Relaxed structures from a DFT study of these cases:
- isopropoxodimethylaluminium adsorbed on a full inhibitor layer of acetic acid (bound by AcOH → C2H3O2* + ½ H2; 7.4 per nm²) on bare W(110)
- the reaction [C2H3O2]* + AlMe2(OiPr) → Me* + [C2H3O2]AlMe(OiPr)* (AlMe2(OiPr) = isopropoxodimethylaluminium) at a full inhibitor layer of acetic acid (bound by AcOH → C2H3O2* + ½ H2; 7.4 per nm²) on bare W(110)
- the reaction AlMe2(OiPr) → AlMe(OiPr)* + Me* (AlMe2(OiPr) = isopropoxodimethylaluminium) at a full inhibitor layer of acetic acid (bound by AcOH → C2H3O2* + ½ H2; 7.4 per nm²) on bare W(110)
- the reaction AlMe2(OiPr) → AlC4H10O* + CH3* (AlMe2(OiPr) = isopropoxodimethylaluminium) at a full inhibitor layer of acetic acid (bound by AcOH → C2H3O2* + ½ H2; 7.4 per nm²) on bare W(110)
- isopropoxodimethylaluminium adsorbed on a full inhibitor layer of acetic acid (bound by AcOH → C2H3O2* + ½ H2; 7.4 per nm²), less one molecule per cell, on bare W(110)
- the reaction AlMe2(OiPr) → AlMe(OiPr)* + Me* (AlMe2(OiPr) = isopropoxodimethylaluminium) at a full inhibitor layer of acetic acid (bound by AcOH → C2H3O2* + ½ H2; 7.4 per nm²), less one molecule per cell, on bare W(110)
- the reaction [C2H3O2]* + AlMe2(OiPr) → Me* + [C2H3O2]AlMe(OiPr)* (AlMe2(OiPr) = isopropoxodimethylaluminium) at a full inhibitor layer of acetic acid (bound by AcOH → C2H3O2* + ½ H2; 7.4 per nm²), less one molecule per cell, on bare W(110)

They can include metastable forms and reference structures, such as a clean host or a free molecule. Learned potentials proposed many of the starting structures, and made any amorphous part.

A slab (AlC25H43O21W84), relaxed in r2SCAN+rVV10 with the first 42 atoms held:
174
Lattice="12.9382 0 0 -5.9863 11.47 0 0 0 30" pbc="T T F"
W 3.862 0.273 6
W 11.586 0.819 6
W 6.373 1.365 6
W 1.159 1.912 6
W 8.883 2.458 6
W 3.669 3.004 6
W -1.545 3.55 6
W 6.179 4.096 6
W 0.965 4.643 6
W 8.69 5.189 6
W 3.476 5.735 6
W -1.738 6.281 6
W 5.986 6.827 6
W 0.772 7.374 6
W 8.497 7.92 6
W 3.283 8.466 6
W -1.931 9.012 6
W 5.793 9.558 6
W 0.579 10.104 6
W -4.635 10.651 6
W 3.09 11.197 6
W 0 0 8.235
W 7.724 0.546 8.235
W 2.51 1.092 8.235
W 10.235 1.639 8.235
W 5.021 2.185 8.235
W -0.193 2.731 8.235
W 7.531 3.277 8.235
W 2.317 3.823 8.235
W 10.042 4.37 8.235
W 4.828 4.916 8.235
W -0.386 5.462 8.235
W 7.338 6.008 8.235
W 2.124 6.554 8.235
W -3.09 7.101 8.235
W 4.635 7.647 8.235
W -0.579 8.193 8.235
W 7.145 8.739 8.235
W 1.931 9.285 8.235
W -3.283 9.832 8.235
W 4.441 10.378 8.235
W -0.772 10.924 8.235
W -1.932 9.007 10.445
W 3.089 11.2 10.444
W 3.852 0.276 10.467
W 11.59 0.817 10.464
W 6.364 1.367 10.479
W 1.155 1.911 10.465
W 8.884 2.459 10.456
W 3.659 3.002 10.477
W -1.546 3.554 10.464
W 6.169 4.094 10.474
W 0.976 4.636 10.478
W 8.683 5.194 10.459
W 3.483 5.736 10.469
W -1.725 6.28 10.465
W 5.984 6.835 10.462
W 0.779 7.363 10.476
W 8.499 7.917 10.459
W 3.283 8.464 10.457
W 5.798 9.566 10.471
W 0.575 10.108 10.452
W -4.63 10.652 10.466
W 7.519 3.278 12.65
W 1.959 9.277 12.629
W -0.754 10.89 12.648
W 12.916 0.023 12.678
W 7.729 0.526 12.669
W 2.53 1.078 12.689
W 10.203 1.655 12.659
W 5.03 2.169 12.701
W -0.178 2.747 12.659
W 2.315 3.818 12.674
W 10.049 4.368 12.651
W 4.814 4.934 12.664
W -0.392 5.474 12.699
W 7.341 5.984 12.667
W 2.137 6.548 12.688
W -3.109 7.109 12.661
W 4.667 7.658 12.66
W -0.587 8.186 12.662
W 7.151 8.758 12.659
W -3.292 9.814 12.673
W 4.435 10.407 12.662
H 4.41 4.128 14.578
O 10.196 1.912 14.742
O -0.038 2.826 14.735
O 7.392 3.127 14.7
O 10.005 4.131 14.725
O -3.313 6.929 14.733
O 4.898 7.848 14.734
O -0.65 7.965 14.723
O 6.972 8.648 14.75
O 2.003 9.095 14.681
O -3.247 10.02 14.727
O 4.604 10.602 14.727
O -0.532 10.892 14.706
O 7.512 0.276 14.751
O 2.535 0.768 14.761
O 5.366 2.212 14.792
O -0.472 5.745 14.787
O 7.594 6.014 14.752
O 2.225 6.889 14.775
O 6.67 11.44 14.772
H 4.184 5.895 15.031
O 2.024 3.545 15.169
C 10.068 3.023 15.333
C 4.559 4.928 15.346
C 8.637 6.426 15.34
C 2.246 8.032 15.321
C 5.95 8.196 15.344
C -3.291 11.123 15.345
C 5.601 11.075 15.346
C 0.53 11.205 15.32
C 6.421 2.642 15.352
C -0.66 6.863 15.35
C 0.921 2.968 15.52
H 5.608 4.995 15.623
Al 3.185 4.19 16.565
H 0.544 1.311 16.685
C 6.577 2.598 16.833
C 9.991 3.054 16.826
C 8.716 6.317 16.83
C -0.936 6.937 16.819
C 5.985 8.03 16.831
C 2.624 8.192 16.757
C 0.566 10.891 16.781
C -3.14 11.105 16.829
C 5.497 11.221 16.833
C 0.756 2.361 16.875
H 3.099 9.164 16.864
H 0.295 9.842 16.899
H 1.365 5.923 17.012
H -1.827 7.546 16.958
H 11.501 0.809 17.082
H 7.438 1.977 17.076
H 9.124 3.637 17.126
H 9.603 5.75 17.095
H 5.853 6.971 17.065
H 3.288 7.389 17.058
H -2.483 10.285 17.115
H 3.234 0.594 17.173
H 9.912 2.053 17.239
H 6.786 3.61 17.187
H 10.877 3.554 17.225
H 7.83 5.833 17.234
H -1.065 5.947 17.248
H 6.928 8.385 17.236
H 4.567 10.79 17.194
H 1.551 11.078 17.203
H 5.801 0.012 17.306
H 5.669 2.247 17.307
H 8.824 7.311 17.267
H -0.115 7.43 17.338
H 5.162 8.565 17.295
H 6.348 10.753 17.328
H -4.117 10.934 17.292
H -0.105 2.8 17.377
H 1.751 8.165 17.409
H 1.643 2.439 17.493
O 3.723 2.9 17.649
C 1.951 5.277 17.658
H 1.246 4.631 18.19
H 2.417 5.903 18.424
H 4.643 4.974 19.044
C 3.692 3.025 19.055
H 3.096 0.972 19.409
H 4.847 1.229 19.381
H 2.709 3.407 19.377
H 5.752 3.629 19.357
C 4.748 4.012 19.551
C 3.892 1.659 19.698
H 4.649 4.183 20.626
H 3.898 1.739 20.787

A slab (C20H30O20W84), relaxed in r2SCAN+rVV10 with the first 42 atoms held:
154
Lattice="12.9382 0 0 -5.9863 11.47 0 0 0 25" pbc="T T F"
W 3.862 0.273 6
W 11.586 0.819 6
W 6.373 1.365 6
W 1.159 1.912 6
W 8.883 2.458 6
W 3.669 3.004 6
W -1.545 3.55 6
W 6.179 4.096 6
W 0.965 4.643 6
W 8.69 5.189 6
W 3.476 5.735 6
W -1.738 6.281 6
W 5.986 6.827 6
W 0.772 7.374 6
W 8.497 7.92 6
W 3.283 8.466 6
W -1.931 9.012 6
W 5.793 9.558 6
W 0.579 10.104 6
W -4.635 10.651 6
W 3.09 11.197 6
W 0 0 8.235
W 7.724 0.546 8.235
W 2.51 1.092 8.235
W 10.235 1.639 8.235
W 5.021 2.185 8.235
W -0.193 2.731 8.235
W 7.531 3.277 8.235
W 2.317 3.823 8.235
W 10.042 4.37 8.235
W 4.828 4.916 8.235
W -0.386 5.462 8.235
W 7.338 6.008 8.235
W 2.124 6.554 8.235
W -3.09 7.101 8.235
W 4.635 7.647 8.235
W -0.579 8.193 8.235
W 7.145 8.739 8.235
W 1.931 9.285 8.235
W -3.283 9.832 8.235
W 4.441 10.378 8.235
W -0.772 10.924 8.235
W 3.86 0.273 10.47
W 11.591 0.817 10.47
W 6.376 1.364 10.484
W 1.157 1.919 10.473
W 8.887 2.456 10.466
W 3.672 3.004 10.46
W -1.553 3.549 10.466
W 6.179 4.088 10.467
W 0.967 4.639 10.468
W 8.683 5.19 10.462
W 3.478 5.735 10.468
W -1.737 6.283 10.464
W 5.974 6.813 10.451
W 0.772 7.369 10.479
W 8.495 7.923 10.457
W 3.278 8.465 10.464
W -1.927 9.015 10.452
W 5.798 9.561 10.463
W 0.578 10.109 10.465
W -4.621 10.671 10.454
W 3.093 11.195 10.458
W 7.154 8.749 12.536
W 7.736 0.534 12.686
W 2.53 1.081 12.68
W 10.218 1.648 12.676
W 5.013 2.199 12.688
W -0.181 2.725 12.676
W 7.511 3.292 12.673
W 2.315 3.837 12.689
W 10.034 4.36 12.671
W 4.812 4.936 12.678
W -0.414 5.469 12.666
W 7.346 6.013 12.657
W 2.117 6.55 12.673
W -3.109 7.115 12.654
W 4.677 7.654 12.664
W -0.591 8.192 12.679
W 1.956 9.269 12.664
W -3.293 9.831 12.683
W 4.449 10.368 12.684
W -0.753 10.903 12.664
W 6.943 11.469 12.682
O 10.25 1.899 14.749
O 7.297 3.231 14.746
O 4.887 5.225 14.747
O -0.47 5.686 14.738
O -3.294 7.009 14.735
O 1.971 9.034 14.737
O -0.55 10.967 14.729
O 7.501 0.341 14.777
O 2.516 0.82 14.76
O 5.232 2.388 14.771
O 0.032 2.863 14.755
O 2.095 3.713 14.756
O 10.001 4.117 14.759
O 7.533 6.305 14.759
O 2.143 6.811 14.768
O 4.797 7.457 14.769
O -0.66 7.909 14.763
O -3.29 10.065 14.759
O 4.626 10.504 14.753
O 6.723 11.268 14.781
C 8.576 6.724 15.342
C -0.645 6.784 15.343
C 2.103 7.937 15.349
C 0.499 11.316 15.345
C 6.246 2.871 15.354
C 10.119 3.005 15.35
C 1.065 3.288 15.352
C 4.885 6.336 15.353
C 5.656 10.906 15.363
C -3.355 11.179 15.356
C 6.234 3.02 16.843
C 10.097 2.969 16.846
C 1.055 3.278 16.848
C 5.009 6.298 16.844
C -0.852 6.714 16.824
C 8.523 6.942 16.825
C 2.233 8.001 16.839
C 0.495 11.11 16.827
C 5.619 10.904 16.86
C -3.31 11.164 16.851
H -1.679 6.031 17.021
H 0.167 10.09 17.024
H 6.718 3.956 17.113
H 5.979 5.876 17.099
H 7.607 7.474 17.08
H 3.066 8.662 17.084
H 2.883 0.69 17.238
H 0.905 2.255 17.199
H 9.259 2.349 17.171
H 11.014 2.503 17.208
H 5.216 2.989 17.225
H 1.992 3.669 17.239
H 0.217 3.879 17.206
H -3.553 7.514 17.153
H -1.075 7.697 17.234
H 5.893 9.907 17.221
H -2.548 10.459 17.182
H -4.275 10.821 17.233
H 4.608 11.124 17.202
H 12.312 0.157 17.264
H 5.747 0.304 17.287
H 6.816 2.215 17.295
H 9.999 3.969 17.261
H 4.247 5.637 17.258
H 8.504 5.979 17.343
H 0.037 6.302 17.306
H 2.394 7.014 17.263
H 4.922 7.292 17.273
H 1.334 8.438 17.27
H 1.48 11.281 17.255

A slab (AlC25H43O21W84), relaxed in r2SCAN+rVV10 with the first 42 atoms held:
174
Lattice="12.9382 0 0 -5.9863 11.47 0 0 0 30" pbc="T T F"
W 3.862 0.273 6
W 11.586 0.819 6
W 6.373 1.365 6
W 1.159 1.912 6
W 8.883 2.458 6
W 3.669 3.004 6
W -1.545 3.55 6
W 6.179 4.096 6
W 0.965 4.643 6
W 8.69 5.189 6
W 3.476 5.735 6
W -1.738 6.281 6
W 5.986 6.827 6
W 0.772 7.374 6
W 8.497 7.92 6
W 3.283 8.466 6
W -1.931 9.012 6
W 5.793 9.558 6
W 0.579 10.104 6
W -4.635 10.651 6
W 3.09 11.197 6
W 0 0 8.235
W 7.724 0.546 8.235
W 2.51 1.092 8.235
W 10.235 1.639 8.235
W 5.021 2.185 8.235
W -0.193 2.731 8.235
W 7.531 3.277 8.235
W 2.317 3.823 8.235
W 10.042 4.37 8.235
W 4.828 4.916 8.235
W -0.386 5.462 8.235
W 7.338 6.008 8.235
W 2.124 6.554 8.235
W -3.09 7.101 8.235
W 4.635 7.647 8.235
W -0.579 8.193 8.235
W 7.145 8.739 8.235
W 1.931 9.285 8.235
W -3.283 9.832 8.235
W 4.441 10.378 8.235
W -0.772 10.924 8.235
W 8.896 2.45 10.448
W 3.092 11.192 10.449
W 3.855 0.288 10.472
W 11.605 0.811 10.471
W 6.371 1.363 10.477
W 1.168 1.916 10.491
W 3.67 3.002 10.466
W -1.541 3.545 10.456
W 6.177 4.089 10.455
W 0.97 4.638 10.468
W 8.686 5.193 10.453
W 3.476 5.733 10.465
W -1.735 6.285 10.459
W 5.979 6.832 10.465
W 0.766 7.376 10.471
W 8.496 7.909 10.451
W 3.278 8.465 10.461
W -1.944 9.024 10.463
W 5.792 9.555 10.457
W 0.571 10.113 10.459
W -4.633 10.655 10.49
W 7.547 3.262 12.62
W 10.059 4.348 12.639
W -3.288 9.833 12.644
W 4.445 10.366 12.643
W 7.747 0.525 12.666
W 2.538 1.109 12.738
W 10.239 1.643 12.657
W 5.039 2.198 12.693
W -0.185 2.731 12.68
W 2.29 3.868 12.694
W 4.807 4.915 12.663
W -0.427 5.487 12.655
W 7.369 5.966 12.656
W 2.086 6.572 12.663
W -3.117 7.097 12.66
W 4.646 7.638 12.676
W -0.608 8.21 12.661
W 7.128 8.715 12.692
W 1.95 9.277 12.657
W -0.754 10.919 12.675
W -5.982 11.46 12.687
H -2.611 9.621 14.594
O 10.259 1.906 14.74
O 7.449 3.164 14.67
O 10.047 4.121 14.714
O 4.857 5.131 14.748
O -0.51 5.744 14.733
O 7.667 5.839 14.741
O -3.294 6.86 14.742
O 4.586 7.339 14.746
O -0.68 7.963 14.733
O 1.97 9.055 14.727
O 4.539 10.638 14.711
O -0.482 10.994 14.72
O 7.578 0.336 14.766
O 2.627 1.24 14.815
O 5.372 2.393 14.778
O -0.031 2.965 14.755
O 1.968 3.947 14.761
O 2.047 6.829 14.763
C 6.966 8.556 14.852
O 6.647 11.321 15.011
H 6.769 7.566 15.22
H 7.963 8.764 15.248
C 6.416 2.855 15.325
C 10.145 3.022 15.328
C 0.912 3.57 15.35
C 4.779 6.242 15.347
C 8.663 6.335 15.346
C -0.661 6.848 15.33
C 2.079 7.955 15.341
H 6.189 9.135 15.334
C 0.577 11.307 15.335
C 5.428 11.082 15.453
C -3.102 9.854 15.572
C 2.503 1.39 16.05
H -2.336 10.496 16.015
H -3.026 8.875 16.055
Al -4.862 10.583 16.058
H 3.683 3.155 16.275
O 1.637 0.733 16.731
C 3.418 2.263 16.834
C 10.126 3.037 16.824
C 6.509 3.057 16.809
C 0.741 3.843 16.812
C 4.978 6.242 16.831
C 8.612 6.421 16.84
C -0.809 6.846 16.819
C 2.298 8.027 16.82
C 0.582 11.042 16.808
H 10.037 0.186 16.916
C 5.081 11.308 16.883
H 4.327 1.683 16.993
H 7.351 3.711 17.009
H -0.222 4.324 16.955
H 5.936 5.769 17.042
H 3.19 8.63 16.998
H 0.201 10.034 16.966
H -1.463 6.029 17.118
H 8.045 7.323 17.103
H 9.347 2.367 17.19
H 11.08 2.671 17.201
H 5.598 3.487 17.212
H 9.951 4.044 17.193
H 1.538 4.486 17.178
H 2.427 7.037 17.248
H 4.983 7.252 17.232
H -1.213 7.799 17.159
H 1.578 11.15 17.232
H 5.871 0.241 17.318
H 6.692 2.109 17.317
H 4.203 5.642 17.314
H 8.1 5.561 17.266
H -3.335 6.517 17.269
H 0.156 6.671 17.292
H 1.466 8.529 17.307
H 11.744 0.546 17.354
H 0.731 2.906 17.37
H 5.175 10.363 17.421
O 7.479 9.809 17.502
H 2.98 2.487 17.804
H -3.103 8.937 18.439
H -3.072 10.704 18.545
C -5.033 9.834 18.841
C -3.512 9.798 18.97
H 0.731 0.49 19.141
H 7.514 8.92 19.32
C -5.608 11.03 19.595
H 6.24 11.019 19.567
H -3.216 9.73 20.02
H -5.295 11.015 20.642

A slab (AlC25H43O21W84), relaxed in r2SCAN+rVV10 with the first 42 atoms held:
174
Lattice="12.9382 0 0 -5.9863 11.47 0 0 0 30" pbc="T T F"
W 3.862 0.273 6
W 11.586 0.819 6
W 6.373 1.365 6
W 1.159 1.912 6
W 8.883 2.458 6
W 3.669 3.004 6
W -1.545 3.55 6
W 6.179 4.096 6
W 0.965 4.643 6
W 8.69 5.189 6
W 3.476 5.735 6
W -1.738 6.281 6
W 5.986 6.827 6
W 0.772 7.374 6
W 8.497 7.92 6
W 3.283 8.466 6
W -1.931 9.012 6
W 5.793 9.558 6
W 0.579 10.104 6
W -4.635 10.651 6
W 3.09 11.197 6
W 0 0 8.235
W 7.724 0.546 8.235
W 2.51 1.092 8.235
W 10.235 1.639 8.235
W 5.021 2.185 8.235
W -0.193 2.731 8.235
W 7.531 3.277 8.235
W 2.317 3.823 8.235
W 10.042 4.37 8.235
W 4.828 4.916 8.235
W -0.386 5.462 8.235
W 7.338 6.008 8.235
W 2.124 6.554 8.235
W -3.09 7.101 8.235
W 4.635 7.647 8.235
W -0.579 8.193 8.235
W 7.145 8.739 8.235
W 1.931 9.285 8.235
W -3.283 9.832 8.235
W 4.441 10.378 8.235
W -0.772 10.924 8.235
W 5.967 6.812 10.447
W 8.487 7.907 10.447
W -1.928 9.023 10.445
W 3.867 0.295 10.464
W 11.595 0.817 10.466
W 6.379 1.362 10.492
W 1.173 1.931 10.479
W 8.896 2.448 10.468
W 3.672 3.005 10.466
W -1.545 3.545 10.473
W 6.181 4.087 10.464
W 0.965 4.641 10.474
W 8.686 5.188 10.458
W 3.474 5.736 10.466
W -1.738 6.28 10.464
W 0.766 7.378 10.476
W 3.277 8.472 10.477
W 5.788 9.549 10.455
W 0.578 10.115 10.475
W -4.622 10.672 10.457
W 3.097 11.188 10.475
W 7.141 8.726 12.558
W -3.287 9.858 12.575
W -5.936 11.468 12.59
W 7.733 0.53 12.698
W 2.562 1.131 12.731
W 10.236 1.624 12.69
W 5.028 2.207 12.704
W -0.173 2.705 12.693
W 7.535 3.283 12.652
W 2.303 3.859 12.699
W 10.043 4.357 12.671
W 4.804 4.933 12.67
W -0.429 5.492 12.667
W 7.347 6.018 12.655
W 2.1 6.56 12.661
W -3.126 7.103 12.65
W 4.684 7.664 12.678
W -0.617 8.21 12.667
W 1.947 9.271 12.68
W 4.467 10.374 12.716
W -0.799 10.91 12.69
C -4.976 9.909 14.25
H -3.909 9.923 14.624
H -5.386 10.876 14.622
O 7.381 3.24 14.716
O 4.864 5.203 14.741
O -0.522 5.756 14.748
O 2.11 6.776 14.734
O -3.34 6.997 14.747
O -0.708 7.975 14.739
O -0.595 10.994 14.747
O 7.476 0.324 14.804
O 2.512 1.03 14.814
O 10.23 1.897 14.756
O 5.313 2.424 14.79
O -0.009 2.964 14.763
O 2.019 3.882 14.77
O 10.034 4.117 14.753
O 7.522 6.194 14.753
O 4.771 7.433 14.785
O 1.941 8.998 14.777
O 4.436 10.473 14.79
H 7.465 9.151 14.89
C -0.717 6.859 15.338
C 6.342 2.904 15.352
C 10.153 3.01 15.356
C 0.952 3.539 15.36
C 4.859 6.307 15.359
C 8.565 6.591 15.353
C 2.05 7.879 15.354
C 0.456 11.327 15.368
C 4.858 10.859 15.894
C 2.447 0.986 16.055
O 6.04 11.324 16.065
H 3.472 2.83 16.353
O 1.746 0.1 16.674
C 10.197 2.986 16.849
C 6.391 3.081 16.839
C 0.784 3.831 16.814
C 8.563 6.589 16.849
C -0.994 6.852 16.809
C 2.151 7.837 16.848
H 2.981 10.412 16.765
C 0.423 11.106 16.848
C 3.253 1.917 16.898
H -0.118 4.428 16.926
C 4.961 6.246 16.85
H -1.749 6.098 17.021
H 0.319 10.035 17.017
H 4.198 1.421 17.116
H 7.131 3.843 17.079
H 5.814 5.63 17.121
H -1.349 7.832 17.124
H 3.129 8.212 17.143
C 3.956 10.763 17.081
H 11.021 2.356 17.19
H 9.262 2.559 17.222
H 5.42 3.359 17.238
H 1.644 4.373 17.202
H 8.919 5.617 17.197
H 7.559 6.738 17.231
H 2.045 6.815 17.202
H -3.718 7.362 17.237
H 7.3 0.006 17.346
H 5.52 0.098 17.275
H 6.703 2.149 17.314
H 10.313 3.99 17.252
H 4.071 5.757 17.252
H 5.068 7.236 17.286
H 1.402 8.472 17.314
H 0.616 2.909 17.377
H -0.101 6.59 17.375
Al -5.8 11.313 17.493
H 9.869 0.274 17.553
H 6.84 8.783 17.635
H 2.742 2.104 17.842
H 4.391 10.084 17.821
O -0.238 1.237 18.411
C 7.119 9.557 18.356
H -4.84 9.274 18.755
H 6.409 9.49 19.187
C -0.231 1.642 19.753
H 10.557 1.803 19.82
H -0.087 2.736 19.768
H 1.87 1.22 20.05
H 11.191 0.257 20.408
C 11.359 1.337 20.394
C 0.913 1.005 20.531
H -5.201 11.39 20.57
H 11.311 1.707 21.421
H 0.953 1.383 21.556

A slab (C20H30O20W84), relaxed in r2SCAN+rVV10 with the first 42 atoms held:
154
Lattice="12.9382 0 0 -5.9863 11.47 0 0 0 25" pbc="T T F"
W 3.862 0.273 6
W 11.586 0.819 6
W 6.373 1.365 6
W 1.159 1.912 6
W 8.883 2.458 6
W 3.669 3.004 6
W -1.545 3.55 6
W 6.179 4.096 6
W 0.965 4.643 6
W 8.69 5.189 6
W 3.476 5.735 6
W -1.738 6.281 6
W 5.986 6.827 6
W 0.772 7.374 6
W 8.497 7.92 6
W 3.283 8.466 6
W -1.931 9.012 6
W 5.793 9.558 6
W 0.579 10.104 6
W -4.635 10.651 6
W 3.09 11.197 6
W 0 0 8.235
W 7.724 0.546 8.235
W 2.51 1.092 8.235
W 10.235 1.639 8.235
W 5.021 2.185 8.235
W -0.193 2.731 8.235
W 7.531 3.277 8.235
W 2.317 3.823 8.235
W 10.042 4.37 8.235
W 4.828 4.916 8.235
W -0.386 5.462 8.235
W 7.338 6.008 8.235
W 2.124 6.554 8.235
W -3.09 7.101 8.235
W 4.635 7.647 8.235
W -0.579 8.193 8.235
W 7.145 8.739 8.235
W 1.931 9.285 8.235
W -3.283 9.832 8.235
W 4.441 10.378 8.235
W -0.772 10.924 8.235
W 3.858 0.274 10.469
W 11.592 0.817 10.47
W 6.376 1.365 10.484
W 1.157 1.919 10.472
W 8.888 2.456 10.466
W 3.669 3.005 10.459
W -1.552 3.549 10.467
W 6.18 4.088 10.467
W 0.966 4.638 10.468
W 8.684 5.19 10.462
W 3.477 5.734 10.468
W -1.736 6.284 10.463
W 5.974 6.811 10.451
W 0.771 7.37 10.479
W 8.495 7.922 10.457
W 3.279 8.465 10.464
W -1.929 9.014 10.453
W 5.799 9.561 10.464
W 0.578 10.108 10.465
W -4.619 10.671 10.454
W 3.093 11.193 10.458
W 7.155 8.749 12.536
W 12.931 0 12.68
W 7.737 0.534 12.685
W 2.528 1.079 12.68
W 10.219 1.645 12.675
W 5.013 2.199 12.687
W -0.18 2.725 12.679
W 7.512 3.293 12.674
W 2.314 3.836 12.689
W 10.036 4.359 12.671
W 4.811 4.935 12.678
W -0.415 5.47 12.667
W 7.346 6.01 12.656
W 2.115 6.55 12.672
W -3.108 7.114 12.656
W 4.678 7.652 12.663
W -0.592 8.191 12.681
W 1.958 9.267 12.665
W -3.294 9.829 12.683
W 4.451 10.366 12.684
W -0.755 10.902 12.662
O 10.248 1.896 14.748
O 7.298 3.229 14.747
O 4.886 5.224 14.747
O -0.469 5.686 14.74
O -3.294 7.007 14.735
O 1.974 9.032 14.738
O -0.554 10.967 14.726
O 7.498 0.338 14.775
O 2.521 0.819 14.759
O 5.233 2.387 14.77
O 0.033 2.863 14.758
O 2.097 3.714 14.757
O 9.999 4.114 14.759
O 7.533 6.3 14.758
O 2.144 6.809 14.767
O 4.798 7.456 14.767
O -0.66 7.909 14.764
O -3.291 10.063 14.761
O 4.628 10.502 14.754
O 6.726 11.263 14.777
C 8.576 6.719 15.342
C -0.643 6.784 15.345
C 2.107 7.934 15.348
C 0.496 11.312 15.343
C 6.246 2.872 15.353
C 10.112 3.002 15.35
C 1.068 3.288 15.354
C 4.888 6.335 15.352
C 5.659 10.902 15.362
C -3.356 11.178 15.357
C 6.232 3.025 16.842
C 10.081 2.961 16.845
C 5.019 6.3 16.842
C -0.845 6.715 16.827
C 8.522 6.935 16.825
C 2.242 7.998 16.838
C 0.491 11.099 16.824
C 1.064 3.274 16.85
C 5.635 10.906 16.86
C -3.324 11.17 16.853
H -1.665 6.025 17.029
H 0.161 10.079 17.016
H 6.744 3.946 17.113
H 5.983 5.865 17.095
H 7.617 7.489 17.076
H 3.079 8.654 17.079
H 12.201 0.275 17.244
H 2.974 0.672 17.232
H 0.93 2.247 17.197
H 9.281 2.29 17.165
H 11.023 2.55 17.212
H 5.21 3.026 17.218
H 1.998 3.674 17.238
H 0.22 3.863 17.216
H -3.543 7.489 17.157
H -1.075 7.697 17.236
H 6.09 9.98 17.225
H -2.653 10.387 17.201
H -4.329 10.95 17.225
H 4.609 10.956 17.217
H 5.745 0.292 17.289
H 6.785 2.203 17.3
H 9.923 3.953 17.262
H 4.248 5.653 17.263
H 8.477 5.974 17.344
H 0.049 6.313 17.305
H 2.401 7.01 17.261
H 4.948 7.298 17.268
H 1.347 8.439 17.274
H 1.478 11.267 17.251
